Relaxed structures: amorphous Co71P21Ni8

A learned potential made each cell by melting and quenching, and DFT then relaxed it at 0 K.

A cell of the glass, with its volume free (71 Co, 8 Ni and 21 P atoms), relaxed in r2SCAN:
100
Lattice="10.2854 0 0 0 10.2854 0 0 0 10.2854" pbc="T T T"
P 9.325 7.221 0.516
Co 4.059 0.036 0.593
Co 0.301 10.274 0.585
P 3.595 3.302 0.749
Co 6.076 1.095 0.847
Ni 9.582 3.337 0.944
Co 1.593 4.145 1.081
Co 5.037 6.364 1.135
Co 2.183 1.677 1.207
P 2.637 6.251 1.311
Co 6.14 8.988 1.263
P 7.679 2.463 1.424
Co 5.78 3.733 1.473
Co 8.406 0.371 1.789
Co 7.501 5.878 1.785
Co 0.849 7.975 1.768
P 2.16 9.894 1.831
Co 3.73 8.166 1.874
Co 9.946 5.711 2.115
Co 8.528 8.159 2.316
Ni 0.261 1.576 2.48
Co 4.194 2 2.47
Co 3.704 4.684 2.519
P 5.916 5.292 3.125
Ni 6.51 1.546 3.192
P 9.981 3.581 3.175
Ni 7.73 3.815 3.192
Co 6.152 7.543 3.174
Co 4.84 9.929 3.233
Co 1.928 3.162 3.275
P 7.112 9.667 3.286
Co 2.359 6.593 3.408
Co 10.01 9.799 3.504
Ni 2.094 8.913 3.736
Co 2.412 0.944 3.816
Co 8.436 6.163 4.005
Co 0.132 7.485 4.031
Co 8.735 1.629 4.052
Co 5.153 3.468 4.175
P 4.056 8.02 4.164
Co 0.684 5.082 4.354
P 2.795 4.761 4.618
P 4.646 1.341 4.67
Co 4.57 5.992 4.688
Co 8.256 8.557 4.821
Co 0.668 1.981 5.11
Ni 9.081 3.776 5.321
Co 6.817 4.916 5.289
Co 6.57 0.141 5.351
Co 3.117 2.76 5.415
Co 6.929 2.482 5.489
Co 5.868 8.006 5.535
Co 0.995 9.907 5.569
Co 2.033 7.319 5.687
Co 3.582 9.713 5.676
Co 9.09 0.415 5.92
P 9.943 6.077 5.895
Co 7.898 6.8 6.327
Co 9.949 8.254 6.595
Co 1.127 3.96 6.686
P 5.432 6.084 6.692
Ni 5.229 3.827 6.781
Co 3.195 5.385 6.801
Co 4.732 1.39 6.936
Co 1.932 1.234 7.08
P 5.527 9.54 7.09
Co 3.978 7.764 7.204
Co 9.794 2.304 7.329
P 7.718 3.354 7.296
Co 7.886 9.184 7.289
P 3.252 3.218 7.523
Co 9.28 4.842 7.549
Co 1.84 8.835 7.521
Co 7.345 1.218 7.656
Co 0.906 6.408 7.686
Co 6.32 7.661 8.03
Co 9.938 0.086 8.113
Co 6.951 5.207 8.056
Co 8.739 7.099 8.44
Co 3.785 9.925 8.396
Co 4.692 5.944 8.846
P 2.713 6.834 8.774
P 5.535 1.615 9.063
Co 2.423 4.47 9.076
P 1.744 0.222 9.163
Co 3.237 1.885 9.224
Co 0.203 8.382 9.172
Co 6.275 9.817 9.232
Co 4.827 3.676 9.323
P 0.223 4.318 9.266
Co 0.783 2.213 9.524
Co 7.162 3.068 9.589
Ni 8.757 1.342 9.841
Co 4.671 8.138 9.782
Co 8.698 5.292 9.998
Co 8.425 9.229 10.046
P 6.404 5.082 10.143
Co 2.336 8.587 10.121
Co 0.984 6.26 10.191
Co 7.036 7.297 10.201

A cell of the glass, with its volume free (71 Co, 8 Ni and 21 P atoms), relaxed in r2SCAN:
100
Lattice="10.2954 0 0 0 10.2954 0 0 0 10.2954" pbc="T T T"
Co 6.828 8.306 0.33
Co 6.355 0.652 0.383
Co 2.788 2.806 0.373
Co 9.016 1.498 0.523
P 5.298 4.375 0.473
Ni 7.125 3.174 0.711
Co 3.346 5.422 0.702
Ni 3.783 0.595 1.026
P 1.881 7.198 0.988
Co 9.103 7.258 1.032
Co 1.394 0.816 1.104
Co 0.457 3.074 1.267
Co 7.031 5.72 1.34
P 5.171 9.325 1.468
Co 0.355 5.543 1.603
Co 4.823 7.098 1.625
Co 10.232 9.317 1.592
Co 4.916 2.556 1.653
Co 2.738 8.957 2.117
Co 8 9.783 2.076
P 7.662 1.687 2.202
P 2.176 4.25 2.152
Co 8.813 3.856 2.337
P 7.438 7.721 2.422
Co 2.546 2.132 2.696
Co 4.863 4.87 2.653
Co 5.822 0.619 2.899
Co 9.883 1.31 2.909
Co 2.6 6.346 2.881
Co 0.651 7.625 3.091
Ni 8.878 6.155 3.295
Co 6.627 2.979 3.573
Ni 4.989 8.666 3.587
Co 1.38 10.17 3.625
Co 0.461 4.372 3.733
P 4.486 2.67 3.794
Co 6.393 6.513 3.816
Co 3.697 0.433 3.882
Co 9.508 9.362 4.002
P 4.312 6.568 4.147
Co 7.819 0.769 4.258
Co 2.84 4.353 4.304
P 7.508 4.753 4.328
Co 1.144 2.162 4.518
Co 7.316 8.759 4.49
Co 2.782 8.302 4.569
Co 9.079 2.86 4.661
P 9.65 7.317 5.008
Co 5.16 4.523 5.091
Co 1.292 6.166 5.215
Co 5.681 1.612 5.435
Co 9.347 4.997 5.622
Co 9.931 0.671 5.714
Co 3.327 2.368 5.672
P 4.618 9.876 5.652
Co 0.844 8.689 5.789
Co 2.259 0.28 5.858
Co 7.701 6.78 5.934
Co 5.508 7.847 5.862
Co 3.538 6.483 6.14
Co 7.168 3.664 6.241
Co 1.214 3.858 6.162
P 7.855 1.537 6.284
P 3.315 4.427 6.626
Co 8.817 8.942 6.601
Co 6.673 9.925 6.671
P 1.099 1.797 7.004
Co 9.43 2.911 7.201
Co 5.798 5.62 7.153
Co 9.952 6.868 7.207
Co 3.234 8.831 7.215
Co 5.039 3.135 7.256
Ni 4.315 0.831 7.446
Co 1.867 5.725 7.721
Co 8.176 5.286 7.787
Co 0.796 10.004 7.818
P 4.756 7.434 7.917
P 10.293 4.751 8.015
Co 6.949 7.713 8.039
P 1.413 7.894 7.961
Co 2.704 2.794 8.13
Co 8.853 0.687 8.23
Ni 6.608 1.573 8.236
Co 6.468 4.041 8.844
Co 3.929 4.676 8.855
P 7.142 9.773 8.908
Co 9.097 8.537 9.121
Co 2.714 0.649 9.182
Co 0.586 2.052 9.201
P 8.348 2.762 9.153
Co 3.118 7.141 9.302
Co 4.781 9.363 9.379
Co 4.7 2.19 9.527
P 7.878 6.477 9.628
Co 0.471 6.657 9.628
Ni 1.355 4.409 9.726
Co 5.509 6.344 9.696
P 10.234 0.011 9.85
Ni 1.604 8.932 10.004
Co 9.071 4.668 10.191

A cell of the glass, with its volume free (71 Co, 8 Ni and 21 P atoms), relaxed in r2SCAN:
100
Lattice="10.2861 0 0 0 10.2861 0 0 0 10.2861" pbc="T T T"
Co 0.031 3.637 0.017
Co 9.754 5.909 0.065
Co 6.461 1.55 0.159
Co 7.4 5.688 0.198
Co 2.202 4.478 0.509
Co 9.829 9.638 0.544
Co 4.646 5.345 0.551
P 0.824 1.667 0.667
Co 8.917 1.572 0.912
P 6.565 7.682 0.861
Co 2.968 1.108 0.983
P 0.477 7.621 0.994
Ni 4.37 7.697 0.976
Co 2.063 9.007 1.006
Ni 7.346 9.83 1.382
Co 6.176 3.775 1.49
P 4.96 1.724 1.692
Co 8.644 7.554 1.72
Ni 8.746 4.237 1.853
Co 3.61 3.465 2.028
Co 4.953 9.844 1.952
Co 0.83 5.737 2.11
Co 1.05 3.321 2.306
Co 3.15 5.902 2.288
Co 6.356 6.199 2.477
Co 7.369 1.976 2.564
P 8.912 9.653 2.736
P 2.284 10.156 2.794
Ni 0.192 0.948 2.894
Ni 3.195 8.214 3.077
Co 0.576 8.649 3.058
P 4.985 4.674 3.246
P 8.382 5.959 3.243
Co 2.616 1.93 3.434
P 9.354 2.773 3.373
Co 5.242 2.417 3.724
Co 7.306 8.246 3.659
Co 6.58 0.23 3.882
Co 7.198 3.983 3.974
Co 10.096 4.745 3.976
P 5.156 8.418 3.989
Co 4.145 0.133 4.207
Co 2.667 4.289 4.212
Co 4.312 6.449 4.335
Co 1.723 6.619 4.315
Co 9.375 7.063 4.792
Co 9.189 9.6 4.834
Co 8.322 1.683 4.878
Co 1.64 0.165 4.953
Co 0.887 2.561 4.963
Co 6.941 6.112 5.09
P 0.768 8.445 5.305
Co 4.837 4.21 5.402
Co 3.56 2.11 5.515
Co 3.236 8.336 5.586
P 1.102 4.903 5.747
P 7.53 8.268 5.823
Co 6.055 1.781 5.852
Co 5.598 9.639 5.968
Ni 9.173 5.108 6.246
Co 3.196 5.963 6.369
P 3.535 0.108 6.54
Co 10.132 0.866 6.462
Co 7.002 3.99 6.539
Co 5.294 7.3 6.469
Ni 7.855 0.229 6.787
P 8.754 2.652 6.777
Co 0.875 6.81 6.78
Co 2.723 3.733 6.88
Co 9.303 8.409 7.087
Co 1.937 1.465 7.222
Co 1.603 9.271 7.21
Co 0.45 3.334 7.266
P 5.223 5.273 7.253
Co 7.322 6.26 7.642
Co 4.818 2.886 7.658
Co 6.712 8.648 7.864
Co 5.807 0.565 8.034
Co 4.126 8.878 8.015
P 2.606 7.275 8.125
P 9.464 6.42 8.159
Co 7.246 2.262 8.265
P 9.993 9.928 8.438
Co 8.726 4.344 8.528
Co 1.113 5.113 8.692
Co 3.744 1.058 8.802
Co 9.758 1.828 8.82
Co 3.574 5.016 8.786
Co 6.122 4.312 9.078
Co 5.435 6.883 9.109
Co 0.533 7.952 9.085
Co 2.063 2.784 9.154
Co 7.952 0.099 9.309
Co 1.538 0.273 9.422
Co 8.256 7.914 9.548
Co 5.804 9.305 9.907
Co 4.309 3.015 10.066
P 3.662 9.542 10.07
P 7.906 3.313 10.262
Ni 2.34 6.728 10.274

A cell of the glass, with its volume free (71 Co, 8 Ni and 21 P atoms), relaxed in r2SCAN:
100
Lattice="10.2965 0 0 0 10.2965 0 0 0 10.2965" pbc="T T T"
Co 7.098 4.953 0.161
Co 1.105 3.373 0.432
Co 0.65 5.984 0.369
P 2.931 6.751 0.385
Co 5.024 8.462 0.362
P 6.494 6.964 0.758
Co 9.602 1.852 0.85
P 3.598 0.489 1.191
P 5.212 3.785 1.199
P 6.933 0.46 1.3
Co 7.284 2.774 1.27
Co 9.212 4.444 1.33
Co 2.987 4.678 1.294
Co 8.603 6.863 1.267
Co 9.027 9.888 1.252
Co 0.447 8.136 1.4
Co 2.909 8.621 1.626
Co 4.588 6.499 1.827
Co 1.173 0.273 1.893
Co 2.722 2.351 2.041
Co 5.192 1.727 2.177
P 0.894 4.749 2.321
Ni 6.992 8.7 2.308
Co 6.84 5.295 2.471
Ni 2.16 6.51 2.741
Co 0.277 2.714 2.85
P 4.795 8.435 2.792
P 8.428 3.318 3.063
P 9.162 8.693 3.093
Co 7.594 1.134 3.205
Co 4.552 4.475 3.153
Co 9.96 6.519 3.224
Co 3.526 0.06 3.381
Co 1.219 8.661 3.54
P 1.746 1.372 3.763
Co 9.921 0.345 3.903
Co 6.378 3.191 3.988
Co 2.279 4.184 3.959
Co 5.552 6.657 4.143
P 5.661 1.061 4.306
Co 3.794 2.367 4.383
Co 7.949 5.082 4.483
Ni 5.849 9.175 4.537
Ni 0.003 4.432 4.628
P 3.477 5.937 4.584
Co 7.882 7.565 4.554
Co 3.328 8.198 4.551
Co 8.877 2.514 5.059
Co 1.368 6.621 5.081
Co 1.72 10.084 5.296
Co 7.896 0.131 5.378
P 9.529 6.343 5.542
Co 9.975 8.707 5.456
Co 1.394 2.359 5.611
Ni 4.894 4.537 5.633
Co 4.147 0.144 5.843
P 7.051 3.796 6.022
Co 5.608 2.179 6.264
Ni 6.724 6.2 6.327
Co 9.927 0.666 6.372
Co 4.797 7.842 6.399
P 6.89 8.551 6.444
P 3.394 2.508 6.485
Co 1.313 4.572 6.637
Ni 3.082 6.045 6.761
Co 1.93 8.188 6.787
Co 8.94 4.681 6.891
P 10.167 2.838 7.108
Co 8.616 7.411 7.285
Co 8.004 2.224 7.376
Co 1.856 0.468 7.523
P 3.561 9.306 7.616
P 5.022 5.869 7.668
Co 0.523 6.534 7.669
Co 0.071 9.139 7.817
Co 8.146 9.913 7.803
P 6.284 1.062 8.049
Co 4.194 3.853 7.964
Co 6.784 4.532 8.121
Co 4.085 1.288 8.192
Co 1.954 2.8 8.19
Co 5.657 9.306 8.255
Ni 3.856 7.406 8.743
Co 10.077 1.307 8.772
Co 0.229 4.348 8.847
Co 6.582 7.04 8.805
Co 2.415 5.178 9.032
Co 8.807 5.825 9.187
Co 5.949 2.837 9.478
Co 8.546 3.336 9.477
Co 1.535 7.96 9.452
Co 9.328 8.012 9.566
Co 7.816 1.109 9.68
Co 3.133 9.711 9.668
Co 4.825 5.31 9.869
Co 1.865 1.287 10.044
Co 3.603 2.935 10.067
Co 7.261 9.012 10.096
P 0.439 9.844 10.104
Co 5.345 0.539 10.161
